Relaxed structures from a DFT study of these cases:
- bis(cyclopentadienyl)cobalt adsorbed on a full inhibitor layer of acetylacetone (enol) (bound by Hacac → C5H7O2* + ½ H2; 2.7 per nm²) on bare Co(0001)
- the reaction CoCp2 → C10H9Co* + H* (by C-H scission; CoCp2 = bis(cyclopentadienyl)cobalt) at a full inhibitor layer of acetylacetone (enol) (bound by Hacac → C5H7O2* + ½ H2; 2.7 per nm²) on bare Co(0001)
- the reaction [C5H7O2]* + CoCp2 → C5H5* + [C5H7O2]Co(C5H5)* (CoCp2 = bis(cyclopentadienyl)cobalt) at a full inhibitor layer of acetylacetone (enol) (bound by Hacac → C5H7O2* + ½ H2; 2.7 per nm²) on bare Co(0001)
- the reaction CoCp2 → Co(C5H5)* + C5H5* (CoCp2 = bis(cyclopentadienyl)cobalt) at a full inhibitor layer of acetylacetone (enol) (bound by Hacac → C5H7O2* + ½ H2; 2.7 per nm²) on bare Co(0001)
- bis(cyclopentadienyl)cobalt adsorbed on a full inhibitor layer of acetylacetone (enol) (bound by Hacac → C5H7O2* + ½ H2; 2.7 per nm²), less one molecule per cell, on bare Co(0001)
- the reaction CoCp2 → C10H9Co* + H* (by C-H scission; CoCp2 = bis(cyclopentadienyl)cobalt) at a full inhibitor layer of acetylacetone (enol) (bound by Hacac → C5H7O2* + ½ H2; 2.7 per nm²), less one molecule per cell, on bare Co(0001)

They can include metastable forms and reference structures, such as a clean host or a free molecule. Learned potentials proposed many of the starting structures, and made any amorphous part.

A slab (C30Co113H38O8, net moment 201.3 μB), relaxed in r2SCAN+rVV10 with the first 56 atoms held:
189
Lattice="13.0347 0 0 -6.5174 11.2884 0 0 0 27.5" pbc="T T F"
Co 3.724 0.537 6
Co 10.242 0.537 6
Co -0.466 1.344 6
Co 6.052 1.344 6
Co 1.862 2.15 6
Co 8.38 2.15 6
Co 4.19 2.957 6
Co 10.707 2.957 6
Co 0 3.763 6
Co 6.517 3.763 6
Co 2.328 4.569 6
Co 8.845 4.569 6
Co -1.862 5.375 6
Co 4.655 5.375 6
Co 0.465 6.182 6
Co 6.983 6.182 6
Co -3.724 6.988 6
Co 2.793 6.988 6
Co -1.397 7.794 6
Co 5.121 7.794 6
Co 0.931 8.601 6
Co 7.448 8.601 6
Co -3.259 9.407 6
Co 3.259 9.407 6
Co -0.931 10.213 6
Co 5.586 10.213 6
Co -5.121 11.02 6
Co 1.397 11.02 6
Co 5.121 0.269 8.001
Co 11.638 0.269 8.001
Co 0.931 1.075 8.001
Co 7.448 1.075 8.001
Co 3.259 1.881 8.001
Co 9.776 1.881 8.001
Co -0.931 2.688 8.001
Co 5.586 2.688 8.001
Co 1.397 3.494 8.001
Co 7.914 3.494 8.001
Co 3.724 4.3 8.001
Co 10.242 4.3 8.001
Co -0.465 5.107 8.001
Co 6.052 5.107 8.001
Co 1.862 5.913 8.001
Co 8.38 5.913 8.001
Co -2.328 6.719 8.001
Co 4.19 6.719 8.001
Co 0 7.526 8.001
Co 6.517 7.526 8.001
Co -4.19 8.332 8.001
Co 2.328 8.332 8.001
Co -1.862 9.138 8.001
Co 4.655 9.138 8.001
Co 0.466 9.945 8.001
Co 6.983 9.945 8.001
Co -3.724 10.751 8.001
Co 2.793 10.751 8.001
Co -0.463 1.341 10.012
Co 1.898 2.143 10.04
Co 0.006 3.777 10.01
Co 2.342 4.58 10.038
Co -1.847 5.366 10.04
Co 4.647 5.383 10.04
Co -3.722 6.986 10.012
Co -1.36 7.787 10.042
Co -3.249 9.421 10.01
Co -0.915 10.223 10.038
Co -5.105 11.01 10.04
Co 1.388 11.025 10.043
Co 3.759 0.548 10.117
Co 10.25 0.564 10.056
Co 6.058 1.36 10.068
Co 8.388 2.164 10.097
Co 4.202 2.945 10.095
Co 10.688 2.96 10.06
Co 6.53 3.744 10.08
Co 8.86 4.563 10.11
Co 0.499 6.193 10.119
Co 6.991 6.208 10.054
Co 2.798 7.003 10.073
Co 5.127 7.809 10.094
Co 0.943 8.589 10.099
Co 7.429 8.607 10.063
Co 3.272 9.387 10.082
Co 5.602 10.206 10.112
Co 0.889 1.087 11.896
Co -0.904 2.699 11.913
Co 1.371 3.497 11.893
Co 6.047 5.106 11.903
Co -2.369 6.731 11.898
Co -4.162 8.344 11.915
Co -1.885 9.142 11.894
Co 2.791 10.75 11.906
Co 11.613 0.304 12.012
Co 7.485 1.04 12.011
Co 3.738 4.3 11.995
Co -0.469 5.099 12.01
Co 8.351 5.947 12.008
Co 4.227 6.687 12.014
Co 0.483 9.944 12
Co -3.724 10.743 12.008
Co 5.223 0.209 12.062
Co 3.133 1.853 12.147
Co 9.836 1.902 12.082
Co 5.609 2.655 12.088
Co 10.337 4.343 12.062
Co 1.962 5.85 12.069
Co 6.578 7.543 12.073
Co 2.352 8.298 12.096
Co 7.081 9.99 12.07
Co 7.855 3.548 12.151
Co -0.121 7.5 12.154
Co 4.604 9.197 12.154
O 8.352 2.152 13.598
O 3.949 3.026 13.568
O 5.119 7.803 13.594
O 0.716 8.663 13.585
O 3.242 0.404 13.681
O 8.387 4.87 13.669
O -0.005 6.044 13.683
O 5.133 10.526 13.679
C 4.538 0.141 13.956
C 5.487 1.235 13.995
C 9.696 4.761 13.983
C 1.287 5.769 13.975
C 2.24 6.857 14.013
C 6.438 10.427 14.008
C 9.596 2.21 14.097
C 5.132 2.63 14.072
C 10.302 3.465 14.054
C 6.367 7.872 14.086
C 1.895 8.255 14.089
C 7.056 9.139 14.06
H -3.059 6.842 14.449
H 6.432 1.001 14.476
H 0.163 1.217 14.491
H -1.749 3.443 14.515
H 0.962 3.715 14.512
H 3.183 6.617 14.495
H -4.992 9.123 14.514
H -2.273 9.37 14.495
H 9.822 0.206 14.813
H 6.547 5.871 14.817
C 0.448 0.237 14.887
C 1.495 4.595 14.889
H -1.712 5.793 14.928
C -2.795 5.857 14.852
H -0.688 10.019 14.944
C -1.748 10.258 14.866
H 1.532 0.199 14.969
H 2.549 4.34 14.984
H 5.319 4.501 15.025
H 6.787 3.498 15.136
C 6.733 6.887 15.142
H 3.57 9.151 15.097
H 2.068 10.106 15.085
C 9.946 1.224 15.159
C 5.697 3.489 15.153
C 2.483 9.103 15.167
H 7.787 6.964 15.395
H 10.98 1.345 15.476
H -0.733 7.724 15.766
H 0.006 0.124 15.885
H 1.093 4.847 15.879
H -3.232 5.769 15.854
H -2.138 10.493 15.865
H 9.29 1.398 16.023
H 6.14 7.101 16.042
H 5.36 3.119 16.13
H 2.21 8.693 16.146
H -3.885 8.63 16.428
C -0.538 7.647 16.827
H -0.967 5.504 17.267
H 0.079 9.738 17.365
C -3.727 8.516 17.49
C -0.633 6.472 17.608
C -0.089 8.719 17.679
H 8.771 6.382 17.867
H -3.064 10.575 18.096
C -3.936 7.337 18.246
Co -1.922 7.985 18.333
C -3.29 9.559 18.38
C -0.346 6.836 18.956
C 0.06 8.211 18.984
C -3.513 7.616 19.576
C -3.175 9.008 19.67
H -0.38 6.175 19.809
H 0.35 8.769 19.861
H -3.493 6.909 20.392
H -2.832 9.517 20.557

A slab (C30Co113H38O8, net moment 201.3 μB), relaxed in r2SCAN+rVV10 with the first 56 atoms held:
189
Lattice="13.0347 0 0 -6.5174 11.2884 0 0 0 27.5" pbc="T T F"
Co 3.724 0.537 6
Co 10.242 0.537 6
Co -0.466 1.344 6
Co 6.052 1.344 6
Co 1.862 2.15 6
Co 8.38 2.15 6
Co 4.19 2.957 6
Co 10.707 2.957 6
Co 0 3.763 6
Co 6.517 3.763 6
Co 2.328 4.569 6
Co 8.845 4.569 6
Co -1.862 5.375 6
Co 4.655 5.375 6
Co 0.465 6.182 6
Co 6.983 6.182 6
Co -3.724 6.988 6
Co 2.793 6.988 6
Co -1.397 7.794 6
Co 5.121 7.794 6
Co 0.931 8.601 6
Co 7.448 8.601 6
Co -3.259 9.407 6
Co 3.259 9.407 6
Co -0.931 10.213 6
Co 5.586 10.213 6
Co -5.121 11.02 6
Co 1.397 11.02 6
Co 5.121 0.269 8.001
Co 11.638 0.269 8.001
Co 0.931 1.075 8.001
Co 7.448 1.075 8.001
Co 3.259 1.881 8.001
Co 9.776 1.881 8.001
Co -0.931 2.688 8.001
Co 5.586 2.688 8.001
Co 1.397 3.494 8.001
Co 7.914 3.494 8.001
Co 3.724 4.3 8.001
Co 10.242 4.3 8.001
Co -0.465 5.107 8.001
Co 6.052 5.107 8.001
Co 1.862 5.913 8.001
Co 8.38 5.913 8.001
Co -2.328 6.719 8.001
Co 4.19 6.719 8.001
Co 0 7.526 8.001
Co 6.517 7.526 8.001
Co -4.19 8.332 8.001
Co 2.328 8.332 8.001
Co -1.862 9.138 8.001
Co 4.655 9.138 8.001
Co 0.466 9.945 8.001
Co 6.983 9.945 8.001
Co -3.724 10.751 8.001
Co 2.793 10.751 8.001
Co -0.463 1.341 10.01
Co 1.898 2.144 10.039
Co 0.006 3.777 10.011
Co 2.343 4.581 10.041
Co -1.848 5.367 10.037
Co 4.652 5.378 10.039
Co -3.722 6.985 10.012
Co -1.36 7.787 10.042
Co -3.25 9.42 10.009
Co -0.914 10.224 10.039
Co -5.105 11.01 10.038
Co 1.39 11.024 10.04
Co 3.76 0.549 10.116
Co 10.249 0.567 10.057
Co 6.06 1.357 10.072
Co 8.391 2.164 10.102
Co 4.203 2.945 10.097
Co 10.688 2.96 10.062
Co 6.533 3.741 10.082
Co 8.86 4.561 10.113
Co 0.501 6.193 10.119
Co 6.993 6.208 10.055
Co 2.8 6.997 10.07
Co 5.13 7.808 10.093
Co 0.943 8.589 10.095
Co 7.431 8.606 10.066
Co 3.275 9.387 10.077
Co 5.604 10.206 10.112
Co 0.887 1.087 11.894
Co -0.905 2.698 11.913
Co 1.371 3.498 11.893
Co 6.051 5.103 11.904
Co -2.369 6.732 11.898
Co -4.162 8.343 11.915
Co -1.886 9.143 11.893
Co 2.793 10.749 11.901
Co 11.609 0.301 12.006
Co 7.488 1.039 12.009
Co 3.739 4.301 11.996
Co -0.47 5.096 12.004
Co 8.351 5.945 12.011
Co 4.232 6.685 12.004
Co 0.483 9.946 11.999
Co -3.728 10.746 12.003
Co 5.221 0.208 12.067
Co 3.131 1.857 12.146
Co 9.838 1.903 12.099
Co 5.609 2.651 12.091
Co 10.338 4.346 12.063
Co 1.964 5.855 12.078
Co -0.121 7.504 12.146
Co 6.579 7.544 12.081
Co 2.356 8.296 12.075
Co 7.081 9.99 12.074
Co 7.858 3.542 12.163
Co 4.605 9.192 12.152
O 8.373 2.144 13.623
O 3.953 3.028 13.569
O 5.135 7.803 13.6
O 0.712 8.676 13.575
O 3.22 0.413 13.676
O 8.388 4.873 13.673
O 0.003 6.051 13.667
O 5.105 10.528 13.675
C 4.512 0.137 13.958
C 5.468 1.223 14.013
C 10.315 3.482 14.047
C 9.699 4.777 13.982
C 1.287 5.786 13.993
C 2.234 6.873 14.042
C 6.41 10.45 14.009
C 9.608 2.229 14.133
C 5.131 2.623 14.076
C 6.377 7.896 14.102
C 1.912 8.279 14.053
C 7.046 9.174 14.082
H -2.316 9.357 14.449
H 6.413 0.981 14.49
H 0.087 1.251 14.463
H -1.738 3.472 14.512
H 1.004 3.707 14.458
H 3.184 6.636 14.512
H -3.07 6.853 14.481
H -5.007 9.176 14.547
H 6.671 5.896 14.826
H 2.269 10.209 14.804
C 0.399 0.284 14.872
H 10.076 0.264 14.891
C 1.483 4.595 14.887
C -2.805 5.864 14.874
C -1.798 10.236 14.851
H 1.483 0.27 14.955
H 2.538 4.372 15.039
H 5.391 4.515 14.971
H -1.725 5.807 14.975
H -0.744 9.992 14.956
C 5.71 3.489 15.144
H 3.607 9.078 15.103
C 2.524 9.184 15.065
C 9.97 1.287 15.236
H 6.798 3.442 15.16
C 6.75 6.92 15.168
H 7.775 7.081 15.495
H 10.914 1.579 15.692
H -0.243 7.871 15.683
H -2.217 10.454 15.842
H -0.045 0.177 15.87
H 1.008 4.802 15.856
H -3.262 5.753 15.866
H 9.186 1.337 16.002
H 6.082 7.072 16.026
H 5.327 3.168 16.122
H 2.099 8.965 16.052
H 0.585 11.078 16.542
C -0.348 7.64 16.734
H -2.487 8.187 17.128
H 1.669 6.894 17.309
C -1.553 7.799 17.506
C 0.647 7.108 17.58
C 0.508 10.832 17.59
H -1.647 11.281 18.036
H 2.564 10.148 18.109
Co -0.041 8.966 18.317
C 1.55 10.353 18.413
C -0.686 10.939 18.388
C -1.303 7.356 18.823
C 0.082 7.007 18.892
H -1.997 7.371 19.648
C 0.982 10.083 19.697
C -0.379 10.522 19.7
H 0.602 6.67 19.776
H 1.51 9.666 20.541
H -1.066 10.456 20.529

A slab (C20Co112H28O8, net moment 200.4 μB), relaxed in r2SCAN+rVV10 with the first 56 atoms held:
168
Lattice="13.0347 0 0 -6.5174 11.2884 0 0 0 25" pbc="T T F"
Co 3.724 0.537 6
Co 10.242 0.537 6
Co -0.466 1.344 6
Co 6.052 1.344 6
Co 1.862 2.15 6
Co 8.38 2.15 6
Co 4.19 2.957 6
Co 10.707 2.957 6
Co 0 3.763 6
Co 6.517 3.763 6
Co 2.328 4.569 6
Co 8.845 4.569 6
Co -1.862 5.375 6
Co 4.655 5.375 6
Co 0.465 6.182 6
Co 6.983 6.182 6
Co -3.724 6.988 6
Co 2.793 6.988 6
Co -1.397 7.794 6
Co 5.121 7.794 6
Co 0.931 8.601 6
Co 7.448 8.601 6
Co -3.259 9.407 6
Co 3.259 9.407 6
Co -0.931 10.213 6
Co 5.586 10.213 6
Co -5.121 11.02 6
Co 1.397 11.02 6
Co 5.121 0.269 8.001
Co 11.638 0.269 8.001
Co 0.931 1.075 8.001
Co 7.448 1.075 8.001
Co 3.259 1.881 8.001
Co 9.776 1.881 8.001
Co -0.931 2.688 8.001
Co 5.586 2.688 8.001
Co 1.397 3.494 8.001
Co 7.914 3.494 8.001
Co 3.724 4.3 8.001
Co 10.242 4.3 8.001
Co -0.465 5.107 8.001
Co 6.052 5.107 8.001
Co 1.862 5.913 8.001
Co 8.38 5.913 8.001
Co -2.328 6.719 8.001
Co 4.19 6.719 8.001
Co 0 7.526 8.001
Co 6.517 7.526 8.001
Co -4.19 8.332 8.001
Co 2.328 8.332 8.001
Co -1.862 9.138 8.001
Co 4.655 9.138 8.001
Co 0.466 9.945 8.001
Co 6.983 9.945 8.001
Co -3.724 10.751 8.001
Co 2.793 10.751 8.001
Co -0.463 1.341 10.011
Co 1.898 2.143 10.04
Co 0.008 3.777 10.011
Co 2.344 4.582 10.041
Co -1.846 5.367 10.038
Co 4.65 5.38 10.039
Co -3.721 6.985 10.011
Co -1.36 7.788 10.04
Co -3.25 9.421 10.011
Co -0.915 10.226 10.04
Co -5.105 11.011 10.038
Co 1.391 11.025 10.039
Co 3.76 0.548 10.116
Co 10.251 0.565 10.055
Co 6.058 1.356 10.07
Co 8.389 2.165 10.097
Co 4.202 2.946 10.099
Co 10.689 2.961 10.063
Co 6.533 3.743 10.081
Co 8.861 4.562 10.112
Co 0.501 6.192 10.116
Co 6.992 6.209 10.055
Co 2.799 7 10.069
Co 5.13 7.809 10.096
Co 0.944 8.59 10.099
Co 7.43 8.605 10.063
Co 3.274 9.387 10.081
Co 5.602 10.206 10.112
Co 0.888 1.086 11.896
Co -0.904 2.697 11.913
Co 1.373 3.497 11.894
Co 6.05 5.106 11.903
Co -2.37 6.73 11.896
Co -4.163 8.341 11.913
Co -1.887 9.141 11.894
Co 2.791 10.75 11.903
Co 11.609 0.303 12.008
Co 7.488 1.042 12.008
Co 3.739 4.304 11.999
Co -0.469 5.094 12.004
Co 8.351 5.947 12.008
Co 4.229 6.686 12.007
Co 0.479 9.947 11.998
Co -3.727 10.739 12.004
Co 5.22 0.212 12.072
Co 3.134 1.857 12.144
Co 9.837 1.903 12.085
Co 5.613 2.655 12.091
Co 10.34 4.346 12.069
Co 1.961 5.857 12.073
Co -0.126 7.501 12.144
Co 6.578 7.547 12.085
Co 2.354 8.3 12.091
Co 7.081 9.989 12.069
Co 7.859 3.55 12.157
Co 4.6 9.194 12.159
O 8.38 2.159 13.602
O 3.95 3.03 13.566
O 5.121 7.802 13.601
O 0.689 8.674 13.567
O 3.261 0.402 13.666
O 8.381 4.884 13.675
O 0.003 6.045 13.666
O 5.122 10.527 13.674
C 4.548 0.145 13.981
C 5.489 1.242 14.018
C 9.688 4.793 13.999
C 1.29 5.789 13.982
C 2.23 6.888 14.018
C 6.43 10.436 13.998
C 9.62 2.241 14.107
C 5.135 2.639 14.072
C 10.309 3.507 14.069
C 6.361 7.884 14.107
C 1.874 8.284 14.073
C 7.051 9.15 14.068
H 6.435 1.015 14.501
H 0.147 1.232 14.46
H -1.744 3.498 14.534
H 1.003 3.725 14.502
H 3.176 6.661 14.501
H -3.112 6.877 14.46
H -5.002 9.14 14.533
H -2.257 9.369 14.499
H 9.935 0.245 14.835
H 6.68 5.888 14.835
C 0.436 0.257 14.867
C 1.5 4.617 14.898
C -2.823 5.903 14.867
C -1.76 10.26 14.896
H 1.52 0.222 14.953
H 2.557 4.39 15.025
H 5.369 4.537 14.96
H -1.74 5.868 14.953
H -0.703 10.032 15.024
H 2.106 10.182 14.963
C 5.701 3.516 15.137
C 2.439 9.161 15.139
C 9.982 1.27 15.181
H 6.79 3.483 15.154
C 6.722 6.913 15.181
H 3.528 9.128 15.155
H 10.993 1.453 15.541
H 7.731 7.099 15.544
H -0.011 0.155 15.864
H 1.059 4.849 15.876
H -3.27 5.802 15.865
H -2.203 10.491 15.874
H 9.284 1.405 16.017
H 6.022 7.046 16.016
H 5.32 3.195 16.115
H 2.058 8.838 16.116

A slab (C30Co113H38O8, net moment 199.9 μB), relaxed in r2SCAN+rVV10 with the first 56 atoms held:
189
Lattice="13.0347 0 0 -6.5174 11.2884 0 0 0 27.5" pbc="T T F"
Co 3.724 0.537 6
Co 10.242 0.537 6
Co -0.466 1.344 6
Co 6.052 1.344 6
Co 1.862 2.15 6
Co 8.38 2.15 6
Co 4.19 2.957 6
Co 10.707 2.957 6
Co 0 3.763 6
Co 6.517 3.763 6
Co 2.328 4.569 6
Co 8.845 4.569 6
Co -1.862 5.375 6
Co 4.655 5.375 6
Co 0.465 6.182 6
Co 6.983 6.182 6
Co -3.724 6.988 6
Co 2.793 6.988 6
Co -1.397 7.794 6
Co 5.121 7.794 6
Co 0.931 8.601 6
Co 7.448 8.601 6
Co -3.259 9.407 6
Co 3.259 9.407 6
Co -0.931 10.213 6
Co 5.586 10.213 6
Co -5.121 11.02 6
Co 1.397 11.02 6
Co 5.121 0.269 8.001
Co 11.638 0.269 8.001
Co 0.931 1.075 8.001
Co 7.448 1.075 8.001
Co 3.259 1.881 8.001
Co 9.776 1.881 8.001
Co -0.931 2.688 8.001
Co 5.586 2.688 8.001
Co 1.397 3.494 8.001
Co 7.914 3.494 8.001
Co 3.724 4.3 8.001
Co 10.242 4.3 8.001
Co -0.465 5.107 8.001
Co 6.052 5.107 8.001
Co 1.862 5.913 8.001
Co 8.38 5.913 8.001
Co -2.328 6.719 8.001
Co 4.19 6.719 8.001
Co 0 7.526 8.001
Co 6.517 7.526 8.001
Co -4.19 8.332 8.001
Co 2.328 8.332 8.001
Co -1.862 9.138 8.001
Co 4.655 9.138 8.001
Co 0.466 9.945 8.001
Co 6.983 9.945 8.001
Co -3.724 10.751 8.001
Co 2.793 10.751 8.001
Co 10.263 0.552 10.032
Co -0.455 1.335 10.018
Co 1.888 2.143 10.031
Co 10.708 2.972 10.032
Co 0.018 3.779 10.011
Co 6.556 3.765 10.007
Co -1.862 5.377 10.036
Co -1.377 7.81 10.049
Co 3.268 9.38 10.049
Co 1.389 11.017 10.006
Co 3.752 0.551 10.057
Co 6.046 1.352 10.058
Co 8.408 2.171 10.069
Co 4.188 2.98 10.089
Co 2.349 4.583 10.074
Co 8.873 4.579 10.121
Co 4.626 5.361 10.053
Co 0.495 6.198 10.095
Co 6.993 6.196 10.058
Co -3.751 7.026 10.065
Co 2.787 7.002 10.078
Co 5.156 7.791 10.08
Co 0.925 8.604 10.063
Co 7.478 8.617 10.11
Co -3.261 9.39 10.091
Co -0.948 10.231 10.085
Co 5.618 10.189 10.113
Co -5.115 11.007 10.051
Co 7.475 1.042 11.928
Co 0.928 1.077 11.919
Co -0.891 2.68 11.915
Co 5.629 2.752 11.932
Co 1.377 3.485 11.902
Co 6.019 5.122 11.878
Co -2.355 6.724 11.897
Co 2.786 10.755 11.865
Co 11.626 0.284 11.997
Co 3.237 1.869 12.011
Co 9.862 1.866 12.042
Co -0.488 5.119 11.972
Co 4.152 6.637 12.005
Co 2.296 8.295 12.034
Co -1.869 9.19 12.031
Co 0.478 9.968 11.97
Co -3.7 10.803 11.965
Co 5.165 0.322 12.071
Co 7.85 3.534 12.095
Co 10.33 4.3 12.073
Co 1.909 5.831 12.094
Co 8.347 5.94 12.083
Co -0.11 7.524 12.094
Co 6.585 7.553 12.054
Co 4.538 9.142 12.081
Co 7.076 9.985 12.136
Co 3.731 4.244 12.336
Co -4.09 8.404 12.374
H -3.666 6.953 13.046
O 8.165 2.039 13.517
O 4.786 7.726 13.549
O -0.295 6.172 13.649
O 0.841 8.659 13.555
O 5.034 10.417 13.584
O 8.459 4.65 13.687
O 3.275 2.839 13.773
C 10.275 3.064 13.901
C -2.973 9.258 13.883
O 5.678 0.581 14.008
C 9.415 1.903 13.986
C 5.687 2.971 13.965
C 9.745 4.416 14.017
C 0.926 5.709 13.981
C 6.052 7.656 13.992
C 6.296 10.212 14.033
C 2.011 6.638 14.092
C 1.888 8.067 14.127
C 6.826 8.869 14.05
C 4.326 3.452 14.287
H 11.232 2.922 14.398
H 6.397 3.677 14.398
H -3.982 11.194 14.425
H 5.822 5.641 14.533
H -1.534 7.63 14.502
C 5.95 1.653 14.569
H 0.038 3.868 14.571
H 2.902 6.275 14.584
H 7.763 8.761 14.583
H 0.166 0.939 14.7
C -1.941 8.612 14.683
H 3.267 9.608 14.737
C -3.243 10.447 14.678
H 1.767 3.896 14.845
H 8.864 0.113 14.949
C 0.869 4.501 14.883
C 6.336 6.522 14.913
H -3.085 6.293 15.02
H 7.399 6.302 14.958
H 10.593 0.481 15.064
C 9.596 0.907 15.077
C -2.778 5.256 15.143
C -6.369 11.209 15.101
H -1.697 5.215 15.228
C 2.641 8.833 15.17
H -5.426 10.983 15.584
C 4.11 4.076 15.65
H 3.42 4.916 15.664
H 3.284 8.166 15.744
C -1.446 9.48 15.702
C -2.276 10.629 15.705
H 1.915 9.297 15.847
H 0.695 4.83 15.917
H 5.954 6.741 15.921
H 5.886 11.164 15.873
H 9.428 1.386 16.049
C 6.497 1.63 15.97
H 7.31 2.352 16.057
H 5.052 4.392 16.092
H 9.813 4.876 16.075
H 6.841 0.634 16.243
H 3.672 3.304 16.296
Co -3.302 9.04 16.265
H 4.309 0.194 16.36
H -0.61 9.277 16.357
H 5.719 1.947 16.672
H 8.349 6.562 16.684
H 6.929 8.848 16.765
C 8.649 7.483 17.148
C 7.902 8.682 17.199
C -3.148 7.71 17.821
H -2.344 6.995 17.918
C -4.368 9.647 17.93
H -4.659 10.67 18.117
C -3.162 9.032 18.35
H -2.355 9.512 18.882

A slab (C30Co113H38O8, net moment 200.1 μB), relaxed in r2SCAN+rVV10 with the first 56 atoms held:
189
Lattice="13.0347 0 0 -6.5174 11.2884 0 0 0 27.5" pbc="T T F"
Co 3.724 0.537 6
Co 10.242 0.537 6
Co -0.466 1.344 6
Co 6.052 1.344 6
Co 1.862 2.15 6
Co 8.38 2.15 6
Co 4.19 2.957 6
Co 10.707 2.957 6
Co 0 3.763 6
Co 6.517 3.763 6
Co 2.328 4.569 6
Co 8.845 4.569 6
Co -1.862 5.375 6
Co 4.655 5.375 6
Co 0.465 6.182 6
Co 6.983 6.182 6
Co -3.724 6.988 6
Co 2.793 6.988 6
Co -1.397 7.794 6
Co 5.121 7.794 6
Co 0.931 8.601 6
Co 7.448 8.601 6
Co -3.259 9.407 6
Co 3.259 9.407 6
Co -0.931 10.213 6
Co 5.586 10.213 6
Co -5.121 11.02 6
Co 1.397 11.02 6
Co 5.121 0.269 8.001
Co 11.638 0.269 8.001
Co 0.931 1.075 8.001
Co 7.448 1.075 8.001
Co 3.259 1.881 8.001
Co 9.776 1.881 8.001
Co -0.931 2.688 8.001
Co 5.586 2.688 8.001
Co 1.397 3.494 8.001
Co 7.914 3.494 8.001
Co 3.724 4.3 8.001
Co 10.242 4.3 8.001
Co -0.465 5.107 8.001
Co 6.052 5.107 8.001
Co 1.862 5.913 8.001
Co 8.38 5.913 8.001
Co -2.328 6.719 8.001
Co 4.19 6.719 8.001
Co 0 7.526 8.001
Co 6.517 7.526 8.001
Co -4.19 8.332 8.001
Co 2.328 8.332 8.001
Co -1.862 9.138 8.001
Co 4.655 9.138 8.001
Co 0.466 9.945 8.001
Co 6.983 9.945 8.001
Co -3.724 10.751 8.001
Co 2.793 10.751 8.001
Co 10.267 0.558 10.049
Co -0.451 1.335 10.016
Co 0.004 3.771 10.017
Co 2.33 4.59 10.025
Co 4.657 5.396 10.019
Co -1.364 7.786 10.025
Co 0.946 8.598 10.024
Co 3.282 9.392 10.046
Co -0.948 10.229 10.014
Co 1.399 11.041 10.004
Co 3.718 0.566 10.073
Co 6.064 1.368 10.068
Co 1.897 2.151 10.057
Co 8.406 2.163 10.107
Co 4.202 2.933 10.085
Co 10.69 2.969 10.051
Co 6.525 3.747 10.067
Co 8.857 4.566 10.117
Co -1.862 5.357 10.061
Co 0.504 6.176 10.094
Co 7.003 6.2 10.056
Co -3.735 7.02 10.066
Co 2.794 7.004 10.106
Co 5.157 7.801 10.101
Co 7.479 8.609 10.097
Co -3.26 9.389 10.083
Co 5.619 10.196 10.116
Co -5.109 11.005 10.054
Co 5.125 0.306 11.943
Co 0.935 1.077 11.918
Co -0.893 2.684 11.909
Co 1.376 3.49 11.9
Co 3.734 4.301 11.899
Co 6.042 5.139 11.888
Co -2.327 6.716 11.902
Co -1.784 9.148 11.95
Co 0.451 9.964 11.876
Co 2.761 10.766 11.878
Co 11.629 0.29 12.007
Co 7.42 1.032 12.001
Co -0.487 5.137 12.018
Co 4.172 6.682 12.031
Co -0.007 7.527 11.999
Co 2.241 8.376 12.008
Co -3.68 10.784 11.983
Co 9.853 1.85 12.091
Co 5.543 2.726 12.083
Co 7.831 3.507 12.103
Co 10.318 4.278 12.127
Co 1.951 5.811 12.135
Co 8.369 5.962 12.052
Co 6.598 7.555 12.071
Co 4.547 9.163 12.097
Co 7.08 9.971 12.098
Co 3.219 1.925 12.173
Co -4.085 8.401 12.322
H -3.636 6.968 13.035
O 8.058 2.003 13.567
O 8.583 4.63 13.596
O 4.816 7.746 13.586
O 5.072 10.417 13.602
O -0.06 6.376 13.682
C -2.903 9.356 13.699
C 1.01 5.609 13.945
C 9.302 1.794 14.028
O 5.663 3.111 14.008
C 6.084 7.655 14.024
O 2.087 8.509 14.046
C 6.348 10.203 13.99
C 10.201 2.925 14.067
C 9.798 4.315 14.087
C 2.35 6.156 14.141
C 6.87 8.859 14.059
H 2.861 0.142 14.24
H -1.387 7.733 14.216
C -1.629 8.781 14.174
O 2.958 2.192 14.289
C -2.857 10.706 14.26
H -0.257 3.949 14.435
H 0.245 0.951 14.511
H 11.144 2.718 14.565
H 1.464 3.616 14.577
H 2.992 5.43 14.638
H 5.843 5.636 14.648
H 7.823 8.766 14.572
H 2.5 11.022 14.574
C 0.701 4.368 14.739
C 2.485 7.497 14.659
C -0.835 9.778 14.846
H -2.929 6.274 14.876
C -1.587 10.978 14.872
C -6.192 11.239 14.949
C 9.458 0.649 14.98
H 7.443 6.306 14.987
C 6.378 6.533 14.966
H 10.503 0.456 15.203
C -2.741 5.237 15.157
H 0.16 9.626 15.24
H -5.166 11.057 15.245
H 5.225 0.629 15.314
C 5.597 3.181 15.262
H 7.571 3.991 15.435
H -1.68 5.114 15.352
C 3.226 2.45 15.5
H 0.666 4.618 15.809
H 8.932 0.898 15.911
Co -2.514 9.49 15.895
H 6.218 11.211 15.854
C 4.421 2.982 16.001
C 6.868 3.426 16.038
H 6.047 6.795 15.981
C 3.033 7.691 16.044
H 9.741 5.025 16.083
H 3.621 8.609 16.078
H 1.179 2.187 16.161
H 7.325 2.457 16.263
H 3.63 6.839 16.366
C 2.189 2.083 16.546
H 8.599 7.494 16.521
H 2.192 7.797 16.738
H 2.33 1.033 16.816
H 6.668 3.933 16.983
C -3.745 8.197 16.959
H 4.488 3.111 17.074
H -1.834 7.039 17.06
H -4.987 10.035 17.2
C -2.373 7.954 17.252
C -4.031 9.546 17.309
H 2.303 2.681 17.451
C -1.821 9.146 17.808
C -2.844 10.131 17.843
H -0.794 9.289 18.107
H -2.729 11.149 18.18
